Relaxed crystal structures

Rb2AlF5 (Pnma), relaxed in r2SCAN:
{"group": "Pnma", "cell": {"a": 7.378, "b": 5.591, "c": 11.858}, "sites": [["Rb", "4c", 0.6463, 0.25, 0.0853], ["Rb", "4c", 0.989, 0.25, 0.7711], ["Al", "4c", 0.1534, 0.25, 0.0617], ["F", "4a", 0, 0, 0], ["F", "4c", 0.0087, 0.25, 0.1805], ["F", "4c", 0.2698, 0.25, 0.9286], ["F", "8d", 0.2949, 0.0192, 0.1157]]}

Cs2AlHF4 (P4/mmm), relaxed in r2SCAN:
{"group": "P4/mmm", "cell": {"a": 6.618, "c": 3.783}, "sites": [["Cs", "2e", 0, 0.5, 0.5], ["Al", "1a", 0, 0, 0], ["H", "1b", 0, 0, 0.5], ["F", "4j", 0.1917, 0.1917, 0]]}

Cs2AlHF4 (Pnma), relaxed in r2SCAN:
{"group": "Pnma", "cell": {"a": 7.737, "b": 5.842, "c": 12.435}, "sites": [["Cs", "4c", 0.645, 0.25, 0.0794], ["Cs", "4c", 0.9944, 0.25, 0.7722], ["Al", "4c", 0.1441, 0.25, 0.0643], ["F", "4a", 0, 0, 0], ["H", "4c", 0.0082, 0.25, 0.167], ["F", "4c", 0.2607, 0.25, 0.9391], ["F", "8d", 0.2809, 0.0287, 0.1176]]}
